Relaxed structures from a DFT study of these cases:
- bulk polar (Pca21) ZrO2; stress-free
- bulk hcp Zr; stress-free
- a shorted capacitor of polar (Pca21) ZrO2 (001) between Zr(0001) electrodes; 8 cation planes thick, hcp Zr strained to fit the film, abrupt single-domain model

They can include metastable forms, forms that only their symmetry keeps from distorting, and reference structures, such as a clean host or a free molecule. Many lattices were held, and may come from another functional. Learned potentials proposed many of the starting structures, and made any amorphous part.

A periodic stack of film and electrode (96 O and 88 Zr atoms), relaxed in r2SCAN+rVV10 with its third lattice vector free:
184
Lattice="5.2694 0 0 0 15.1772 0 -0.4703 -3.4565 31.2576" pbc="T T T"
Zr 5.109 9.906 0.056
Zr 2.492 12.659 0.062
O 3.212 10.811 0.51
O 0.567 11.774 0.461
O 0.732 6.525 0.636
O 3.37 0.86 0.661
O 0.699 1.502 0.75
O 3.33 5.881 0.765
O 1.406 8.913 1.129
O 4.011 3.51 1.182
O 1.375 3.871 1.164
O 4.005 8.482 1.239
O 4.041 13.655 1.157
O 1.377 14.067 1.256
Zr 2.783 -0.144 2.486
Zr 0.123 2.527 2.479
Zr 2.753 4.844 2.482
Zr 0.147 7.508 2.463
Zr 2.776 9.886 2.457
Zr 0.144 12.665 2.462
O 4.56 10.907 3.073
O 1.92 11.641 3.081
O 4.544 0.821 3.229
O 1.906 1.516 3.223
O 4.538 5.859 3.222
O 1.905 6.551 3.218
O 3.818 3.496 3.747
O 1.182 3.876 3.742
O 3.838 8.556 3.749
O 1.202 8.936 3.698
O 3.842 13.608 3.715
O 1.207 13.995 3.762
Zr 5.088 -0.19 5.027
Zr 2.448 2.507 5.032
Zr 5.081 4.868 5.031
Zr 2.452 7.561 5.017
Zr 5.086 9.915 4.985
Zr 2.45 12.629 4.995
O 3.316 0.801 5.75
O 0.681 1.498 5.749
O 3.312 5.872 5.744
O 0.677 6.575 5.734
O 3.315 10.918 5.673
O 0.678 11.631 5.677
O 4.023 3.494 6.281
O 1.39 3.878 6.278
O 4.03 8.567 6.276
O 1.389 8.951 6.263
O 4.023 13.6 6.277
O 1.397 13.982 6.292
Zr 2.783 9.925 7.548
Zr 0.147 12.616 7.55
Zr 2.779 -0.207 7.564
Zr 0.129 2.507 7.562
Zr 2.767 4.873 7.567
Zr 0.139 7.575 7.554
O 4.555 10.918 8.246
O 4.534 0.803 8.299
O 1.903 1.487 8.27
O 4.551 5.87 8.256
O 1.898 6.576 8.274
O 1.916 11.628 8.26
O 3.826 3.494 8.803
O 1.191 3.87 8.797
O 3.834 8.559 8.817
O 1.204 8.947 8.823
O 3.84 13.6 8.838
O 1.2 13.983 8.841
Zr 5.088 -0.213 10.113
Zr 2.463 2.485 10.071
Zr 5.096 4.895 10.09
Zr 2.435 7.58 10.111
Zr 5.085 9.91 10.11
Zr 2.449 12.626 10.112
O 3.295 5.855 10.743
O 0.697 1.467 10.817
O 3.328 10.934 10.784
O 3.342 0.805 10.867
O 0.715 6.539 10.881
O 0.698 11.613 10.854
O 4.029 3.488 11.322
O 1.39 3.84 11.284
O 1.405 -1.184 11.407
O 4.009 8.562 11.358
O 1.372 8.936 11.389
O 4.042 13.607 11.415
Zr 0.141 2.51 12.603
Zr 2.746 4.848 12.563
Zr 2.768 9.965 12.627
Zr 2.808 -0.215 12.669
Zr 0.114 7.618 12.743
Zr 0.189 12.624 12.692
O 4.448 5.875 13.196
O 1.916 1.485 13.357
O 4.545 10.953 13.396
O 1.956 11.7 13.411
O 4.505 0.875 13.512
O 1.779 6.413 13.561
O 3.887 3.552 13.846
O 1.229 3.854 13.763
O 3.746 8.571 13.861
O 1.26 9.082 13.921
O 1.269 -1.127 13.998
O 3.917 13.613 14.003
Zr -0.088 5.139 14.997
Zr 2.544 2.555 15.084
Zr 2.127 7.586 15.237
Zr 4.987 9.795 15.164
Zr -0.217 -0.201 15.268
Zr 2.427 12.71 15.29
O 1.168 1.203 16.042
O 1.077 11.294 16.015
O 1.248 3.749 16.131
O 3.587 6.232 16.069
O 3.759 11.298 16.175
O 3.829 1.243 16.252
O 3.944 3.81 16.352
O 3.573 8.781 16.352
O 1.103 -1.296 16.547
O 3.761 -1.283 16.573
O 1.027 6.185 16.551
O 0.964 8.786 16.626
Zr 0.002 2.547 17.436
Zr 4.769 7.425 17.43
Zr 2.43 0.165 17.532
Zr 2.503 4.833 17.467
Zr 2.424 10.188 17.49
Zr -0.113 12.399 17.538
O 0.773 0.971 18.748
O 0.804 4.358 18.688
O 0.732 10.522 18.669
O 3.585 6.085 18.818
O 3.484 8.801 18.886
O 0.738 7.408 19.116
Zr 1.946 2.699 19.813
Zr 1.859 12.07 19.963
Zr 4.442 4.346 20.129
Zr 4.386 10.485 20.08
Zr 4.43 1.191 20.263
Zr 1.691 5.863 20.347
Zr 1.644 8.966 20.347
Zr 4.32 -1.677 20.52
Zr 1.671 -0.28 20.455
Zr 4.233 7.442 20.503
Zr 0.084 2.901 22.723
Zr 2.693 4.31 22.722
Zr 2.778 10.54 22.665
Zr 0.139 11.829 22.724
Zr 2.678 1.338 22.85
Zr -0.097 5.896 23.044
Zr 2.586 -1.697 23.076
Zr 0.032 -0.167 23.166
Zr 2.697 7.55 23.276
Zr 0.141 8.814 23.251
Zr 1.695 2.612 25.505
Zr 4.293 4.125 25.545
Zr 1.632 11.469 25.458
Zr 4.437 -2.051 25.558
Zr 1.669 5.596 25.58
Zr 4.202 10.192 25.561
Zr 1.678 -0.446 25.814
Zr 4.323 0.992 25.817
Zr 4.048 7.268 26.207
Zr 1.338 8.469 26.289
Zr 2.695 -2.074 28.121
Zr 2.645 4.143 28.149
Zr 0.037 2.625 28.151
Zr 0.069 11.583 28.168
Zr 2.543 1.127 28.327
Zr -0.089 -0.563 28.374
Zr -0.055 5.664 28.404
Zr 2.622 10.093 28.412
Zr 2.374 7.002 29.085
Zr -0.264 8.709 29.174
O 1.095 -1.963 29.547
O 3.674 2.535 29.559
O 0.766 0.934 29.746
O 3.414 -0.301 29.784
O 3.454 5.25 29.89
O 0.867 10.475 29.907
Zr 1.949 -0.977 31.198
Zr 4.546 1.441 31.172
Zr 2.057 4.089 31.201
Zr 4.687 11.543 31.221
